Relaxed structures: P-3m1 Ta2C(01-11) on I41/amd ZrSiO4(110)

5 cells of Ta2C(01-11) on 3 of ZrSiO4(110), with [11-2-3] along [1-1-1]; the film is strained by +1.2% and −4.9% in the plane and +1.8% along its normal. The learned potential PET-MAD placed the film on the substrate, for up to three pairs of terminations. DFT then relaxed up to 6 Å on each side of the interface, with the rest of the substrate held and the rest of the film rigid, and the same atoms of each slab alone.

The interface (25 C, 96 O, 24 Si, 50 Ta and 24 Zr atoms), relaxed in r2SCAN+rVV10:
219
Lattice="5.5484 0 0 -1.398 15.1266 0 0 0 43.2" pbc="T T F"
O 4.196 1.093 6.669
O 4.6 3.938 6.655
O 1.88 6.136 6.669
O 2.284 8.98 6.655
O -0.435 11.178 6.669
O -0.031 14.023 6.655
Si 4.391 2.52 7.457
Si 2.075 7.562 7.457
Si -0.24 12.604 7.457
Zr 0.456 5.04 7.7
Zr 3.689 10.082 7.7
Zr 1.373 15.125 7.7
O 3.038 2.237 8.4
O 0.185 2.816 8.414
O 0.722 7.279 8.4
O 3.418 7.858 8.414
O 3.955 12.321 8.4
O 1.102 12.901 8.414
O 1.321 0.418 9.1
O 1.903 4.628 9.109
O 4.554 5.46 9.1
O -0.412 9.671 9.109
O 2.239 10.502 9.1
O 2.821 14.713 9.109
Zr 1.616 2.522 9.929
Zr -0.699 7.564 9.929
Zr 2.534 12.606 9.929
Si 5.547 0.001 9.956
Si 3.232 5.043 9.956
Si 0.916 10.085 9.956
O 5.413 1.362 10.816
O 3.372 3.679 10.812
O 3.097 6.404 10.816
O 1.057 8.722 10.812
O 0.782 11.446 10.816
O -1.258 13.764 10.812
O 2.636 1.364 11.409
O 0.598 3.677 11.411
O 0.321 6.406 11.409
O 3.831 8.719 11.411
O 3.554 11.449 11.409
O 1.516 13.761 11.411
Si 2.774 0 12.277
Zr 4.391 2.521 12.277
Si 0.459 5.042 12.277
Zr 2.075 7.563 12.277
Si 3.692 10.084 12.277
Zr -0.24 12.605 12.277
O 4.078 0.438 13.138
O 4.703 4.604 13.138
O 1.763 5.481 13.138
O 2.387 9.646 13.138
O -0.552 10.523 13.138
O 0.072 14.688 13.138
O 0.312 2.083 13.751
O 2.921 2.959 13.751
O 3.545 7.125 13.751
O 0.605 8.002 13.751
O 1.23 12.167 13.751
O 3.838 13.044 13.751
Zr 0 0 14.612
Si 1.616 2.521 14.612
Zr 3.233 5.042 14.612
Si -0.699 7.563 14.612
Zr 0.918 10.084 14.612
Si 2.534 12.605 14.612
O 1.762 1.153 15.473
O 1.471 3.889 15.473
O -0.553 6.195 15.473
O 4.704 8.932 15.473
O 2.68 11.237 15.473
O 2.388 13.974 15.473
O 4.537 1.153 16.086
O 4.245 3.889 16.086
O 2.221 6.195 16.086
O 1.929 8.932 16.086
O -0.094 11.237 16.086
O -0.386 13.974 16.086
Zr 2.774 0 16.948
Si 4.391 2.521 16.948
Zr 0.459 5.042 16.948
Si 2.075 7.563 16.948
Zr 3.692 10.084 16.948
Si -0.24 12.605 16.948
O 3.086 2.083 17.809
O 0.147 2.959 17.809
O 0.771 7.125 17.809
O 3.38 8.002 17.809
O 4.004 12.167 17.809
O 1.064 13.044 17.809
O 1.304 0.438 18.422
O 1.929 4.604 18.422
O 4.537 5.481 18.422
O -0.387 9.646 18.422
O 2.222 10.523 18.422
O 2.846 14.688 18.422
Si 0 0 19.283
Zr 1.616 2.521 19.283
Si 3.233 5.042 19.283
Zr -0.699 7.563 19.283
Si 0.918 10.084 19.283
Zr 2.534 12.605 19.283
O 5.39 1.373 20.14
O 3.091 6.408 20.149
O 1.083 8.714 20.15
O 0.775 11.46 20.121
O -1.25 13.758 20.139
O 3.369 3.684 20.152
O 3.532 11.416 20.721
O 1.531 13.775 20.743
O 2.606 1.378 20.77
O 0.59 3.714 20.797
O 0.304 6.43 20.808
O 3.89 8.665 20.785
Si 2.76 0.005 21.616
Zr 4.368 2.557 21.629
Zr 2.098 7.546 21.646
Si 3.73 10.062 21.591
Zr -0.217 12.601 21.573
Si 0.454 5.07 21.7
O 2.443 9.566 22.445
O -0.517 10.55 22.412
O 4.047 0.443 22.492
O 1.811 5.551 22.495
O 0.095 14.659 22.5
O 4.715 4.628 22.604
O 0.301 2.046 22.976
O 3.888 12.994 23.011
O 0.65 8.023 23.13
O 1.234 12.179 23.073
O 2.948 2.908 23.182
O 3.641 7.055 23.513
Si 1.542 2.525 23.911
Zr 0.969 10.106 23.865
Si 2.615 12.474 23.866
Zr 4.107 15.121 23.874
Zr 3.173 4.989 24.14
Si -0.57 7.706 24.177
O 1.272 4.03 24.504
O 2.759 11.029 24.58
O 1.509 1.169 24.823
O -0.67 9.218 24.792
O 2.571 13.825 24.771
O 0.055 6.682 25.315
Ta 0.83 4.464 26.49
C 2.672 5.612 26.538
Ta 2.426 10.6 26.643
Ta 0.004 1.503 26.703
Ta 1.659 7.544 26.664
Ta 3.256 13.642 26.686
C 3.393 8.645 26.834
C 4.228 11.736 26.816
C -0.451 14.66 26.819
C 1.796 2.658 26.902
Ta -0.33 9.798 26.946
Ta 2.734 0.747 27.104
Ta 3.629 3.691 27.126
Ta 4.416 6.748 27.155
Ta 0.495 12.77 27.167
Ta 2.302 5.703 28.895
Ta 1.474 2.719 29.041
Ta 3.146 8.744 29.031
Ta 3.956 11.752 29.024
Ta -0.746 14.794 29.048
C 2.491 0.772 29.234
C 3.325 3.796 29.247
C -0.568 9.835 29.198
C 4.143 6.815 29.253
C 0.25 12.861 29.256
Ta 4.332 1.852 29.493
Ta -0.382 4.887 29.491
Ta 0.446 7.924 29.456
Ta 1.259 10.923 29.479
Ta 2.103 13.961 29.492
Ta 2.168 0.858 31.388
Ta 2.998 3.883 31.388
Ta 3.828 6.909 31.388
Ta -0.89 9.934 31.388
Ta -0.06 12.959 31.388
C 4.014 1.945 31.632
C 4.844 4.971 31.632
C 0.126 7.996 31.632
C 0.956 11.021 31.632
C 1.786 14.046 31.632
Ta 5.029 0.007 31.875
Ta 0.31 3.033 31.875
Ta 1.14 6.058 31.875
Ta 1.971 9.083 31.875
Ta 2.801 12.109 31.875
Ta 3.711 2.02 33.792
Ta 4.541 5.045 33.792
Ta -0.177 8.071 33.792
Ta 0.653 11.096 33.792
Ta 1.483 14.121 33.792
C 4.72 0.096 34.039
C 0.002 3.122 34.039
C 0.832 6.147 34.039
C 1.662 9.172 34.039
C 2.492 12.197 34.039
Ta 1.021 1.193 34.235
Ta 1.851 4.218 34.235
Ta 2.681 7.243 34.235
Ta 3.511 10.269 34.235
Ta -1.207 13.294 34.235
Ta 4.489 0.155 36.141
Ta -0.229 3.18 36.141
Ta 0.601 6.206 36.141
Ta 1.431 9.231 36.141
Ta 2.261 12.256 36.141
C 0.758 1.267 36.511
Ta 2.529 2.392 36.517
C 1.588 4.292 36.511
Ta 3.359 5.417 36.517
C 2.418 7.318 36.511
Ta 4.189 8.442 36.517
C 3.249 10.343 36.511
Ta -0.529 11.468 36.517
C 4.079 13.368 36.511
Ta 0.301 14.493 36.517

The strained slab of P-3m1 Ta2C(01-11) alone (25 C and 50 Ta atoms), relaxed in r2SCAN+rVV10:
75
Lattice="5.5484 0 0 -1.398 15.1266 0 0 0 23.04" pbc="T T F"
Ta 0.114 1.427 6.61
C 1.931 2.54 6.596
Ta 0.944 4.453 6.61
C 2.761 5.565 6.596
Ta 1.774 7.478 6.61
C 3.591 8.591 6.596
Ta 2.604 10.503 6.609
C 4.421 11.616 6.596
Ta 3.434 13.529 6.61
C -0.297 14.641 6.596
Ta 2.909 0.629 7.011
Ta 3.739 3.654 7.011
Ta 4.569 6.679 7.011
Ta -0.15 9.705 7.011
Ta 0.681 12.73 7.011
Ta 1.618 2.636 8.891
Ta 2.448 5.662 8.891
Ta 3.278 8.687 8.891
Ta 4.108 11.713 8.891
Ta -0.61 14.738 8.891
C 2.633 0.706 9.138
C 3.463 3.732 9.138
C 4.294 6.757 9.138
C -0.425 9.783 9.138
C 0.405 12.808 9.138
Ta 4.468 1.806 9.372
Ta -0.25 4.831 9.372
Ta 0.58 7.857 9.372
Ta 1.41 10.882 9.372
Ta 2.24 13.907 9.372
Ta 2.307 0.805 11.277
Ta 3.137 3.83 11.277
Ta 3.967 6.855 11.277
Ta -0.751 9.88 11.277
Ta 0.079 12.906 11.277
C 4.152 1.892 11.52
C 4.982 4.917 11.52
C 0.264 7.942 11.52
C 1.094 10.968 11.52
C 1.924 13.993 11.52
Ta 0.449 2.979 11.764
Ta 1.279 6.005 11.764
Ta 2.109 9.03 11.764
Ta 2.939 12.055 11.764
Ta 3.769 15.081 11.764
Ta 3.849 1.966 13.681
Ta 4.679 4.992 13.681
Ta -0.039 8.017 13.681
Ta 0.791 11.043 13.681
Ta 1.621 14.068 13.681
C 4.859 0.043 13.928
C 0.14 3.068 13.928
C 0.97 6.093 13.928
C 1.8 9.119 13.928
C 2.631 12.144 13.928
Ta 1.16 1.139 14.123
Ta 1.99 4.165 14.123
Ta 2.82 7.19 14.123
Ta 3.65 10.215 14.123
Ta -1.068 13.24 14.123
Ta 4.627 0.102 16.03
Ta -0.091 3.127 16.03
Ta 0.739 6.152 16.03
Ta 1.569 9.178 16.03
Ta 2.4 12.203 16.03
C 0.897 1.214 16.399
Ta 2.668 2.338 16.406
C 1.727 4.239 16.399
Ta 3.498 5.364 16.406
C 2.557 7.264 16.399
Ta 4.328 8.389 16.406
C 3.387 10.29 16.399
Ta -0.39 11.414 16.406
C 4.217 13.315 16.399
Ta 0.44 14.44 16.406
